Relaxed structures: Pnnm OsP2(101) on Pnnm FeP2(101)

1 cell of OsP2(101) on 1 of FeP2(101), with [10-1] along [10-1]; the film is strained by −4.4% and −4.6% in the plane and +0.5% along its normal. The learned potential PET-MAD placed the film on the substrate, for up to three pairs of terminations. DFT then relaxed up to 6 Å on each side of the interface, with the rest of the substrate held and the rest of the film rigid, and the same atoms of each slab alone.

The interface (20 Fe, 18 Os and 76 P atoms), relaxed in r2SCAN+rVV10:
114
Lattice="5.6158 0 0 0 5.6211 0 0 0 60.48" pbc="T T F"
P 5.399 3.595 7.787
P 2.589 4.847 7.785
Fe 3.391 2.865 8.132
Fe 0.584 5.574 8.129
P 4.145 0.76 8.269
P 1.336 2.056 8.27
P 4.111 3.536 10.027
P 1.305 4.899 10.024
Fe 4.841 0.008 10.435
Fe 2.03 2.805 10.434
P 2.793 0.748 10.813
P 5.598 2.064 10.814
P 2.808 3.545 12.372
P 0 4.886 12.372
Fe 3.544 0 12.777
Fe 0.736 2.811 12.777
P 1.471 0.735 13.183
P 4.279 2.076 13.183
P 1.499 3.545 14.746
P 4.307 4.886 14.746
Fe 2.235 0 15.151
Fe 5.043 2.811 15.151
P 0.163 0.735 15.557
P 2.971 2.076 15.557
P 0.191 3.545 17.12
P 2.999 4.886 17.12
Fe 0.927 0 17.526
Fe 3.735 2.811 17.526
P 4.47 0.735 17.931
P 1.662 2.076 17.931
P 4.498 3.545 19.494
P 1.69 4.886 19.494
Fe 5.234 0 19.9
Fe 2.426 2.811 19.9
P 3.162 0.735 20.305
P 0.354 2.076 20.305
P 3.19 3.545 21.868
P 0.382 4.886 21.868
Fe 3.925 0 22.274
Fe 1.117 2.811 22.274
P 1.853 0.735 22.679
P 4.661 2.076 22.679
P 1.881 3.545 24.242
P 4.689 4.886 24.242
Fe 2.617 0 24.648
Fe 5.425 2.811 24.648
P 0.551 0.738 25.053
P 3.359 2.073 25.053
P 0.58 3.548 26.612
P 3.388 4.883 26.612
Fe 4.128 2.811 27.019
Fe 1.32 5.62 27.019
P 4.869 0.735 27.426
P 2.062 2.075 27.426
P 4.901 3.547 28.984
P 2.093 4.883 28.984
Fe 0.028 0.006 29.397
Fe 2.837 2.804 29.398
P 3.561 0.743 29.773
P 0.753 2.067 29.773
P 3.618 3.511 31.382
P 0.81 4.92 31.382
Os 4.295 0.004 31.88
Os 1.488 2.805 31.88
P 2.15 0.695 32.344
P 4.959 2.114 32.344
P 2.242 3.512 33.998
P 5.05 4.919 33.997
Os 0.099 2.812 34.467
Os 2.907 5.618 34.467
P 0.766 0.704 34.93
P 3.573 2.106 34.929
P 0.845 3.505 36.607
P 3.659 4.926 36.604
Os 1.518 0 37.054
Os 4.321 2.808 37.054
P 4.989 0.689 37.504
P 2.179 2.12 37.502
P 5.061 3.505 39.159
P 2.26 4.926 39.156
Os 0.118 0 39.606
Os 2.921 2.808 39.606
P 3.589 0.689 40.055
P 0.779 2.12 40.054
P 3.662 3.505 41.711
P 0.861 4.926 41.708
Os 4.335 0 42.158
Os 1.522 2.808 42.158
P 2.19 0.689 42.607
P 4.996 2.12 42.605
P 2.262 3.505 44.263
P 5.077 4.926 44.26
Os 2.935 0 44.71
Os 0.123 2.808 44.71
P 0.79 0.689 45.159
P 3.596 2.12 45.157
P 0.863 3.505 46.815
P 3.678 4.926 46.812
Os 1.536 0 47.262
Os 4.339 2.808 47.262
P 5.007 0.689 47.711
P 2.197 2.12 47.709
P 5.098 3.514 49.369
P 2.295 4.918 49.365
Os 2.98 2.816 49.778
Os 0.176 5.616 49.78
P 3.642 0.704 50.246
P 0.834 2.108 50.25
P 3.605 3.538 52.106
P 0.801 4.897 52.098
Os 4.293 0.076 52.261
Os 1.48 2.739 52.266
P 2.218 0.682 52.854
P 5.026 2.134 52.878

The strained slab of Pnnm OsP2(101) alone (18 Os and 36 P atoms), relaxed in r2SCAN+rVV10:
54
Lattice="5.6158 0 0 0 5.6211 0 0 0 34.56" pbc="T T F"
P 1.083 4.972 6.272
P 3.862 3.45 6.45
Os 1.789 2.903 7.128
Os 4.647 5.519 7.067
P 2.507 0.707 7.216
P 5.278 2.077 7.314
P 5.25 4.924 9.111
P 2.44 3.499 9.153
Os 0.279 2.798 9.608
Os 3.095 5.618 9.616
P 0.983 0.71 10.036
P 3.786 2.082 10.05
P 1.019 3.5 11.729
P 3.834 4.921 11.726
Os 4.495 2.803 12.176
Os 1.692 5.617 12.176
P 5.163 0.685 12.625
P 2.353 2.115 12.623
P 5.236 3.5 14.281
P 2.434 4.921 14.278
Os 3.096 2.803 14.728
Os 0.293 5.617 14.728
P 3.764 0.685 15.177
P 0.954 2.115 15.175
P 3.836 3.5 16.833
P 1.035 4.921 16.83
Os 1.696 2.803 17.28
Os 4.509 5.617 17.28
P 2.364 0.685 17.729
P 5.17 2.115 17.727
P 2.437 3.5 19.385
P 5.251 4.921 19.382
Os 0.297 2.803 19.832
Os 3.11 5.617 19.832
P 0.965 0.685 20.281
P 3.771 2.115 20.279
P 1.037 3.5 21.937
P 3.852 4.921 21.934
Os 4.513 2.803 22.384
Os 1.71 5.617 22.384
P 5.181 0.685 22.833
P 2.371 2.115 22.831
P 5.273 3.509 24.491
P 2.469 4.913 24.487
Os 3.154 2.811 24.899
Os 0.35 5.611 24.902
P 3.817 0.699 25.368
P 1.008 2.103 25.371
P 3.779 3.533 27.228
P 0.976 4.892 27.22
Os 4.468 0.072 27.383
Os 1.655 2.734 27.388
P 2.393 0.677 27.976
P 5.2 2.129 28
